Relaxed crystal structures

AuZnAl (Fddd), relaxed in r2SCAN:
{"group": "Fddd", "origin": 2, "cell": {"a": 8.525, "b": 8.592, "c": 11.884}, "sites": [["Au", "16f", 0.125, 0.3667, 0.125], ["Zn", "16g", 0.125, 0.125, 0.5059], ["Al", "16g", 0.125, 0.125, 0.2532]]}
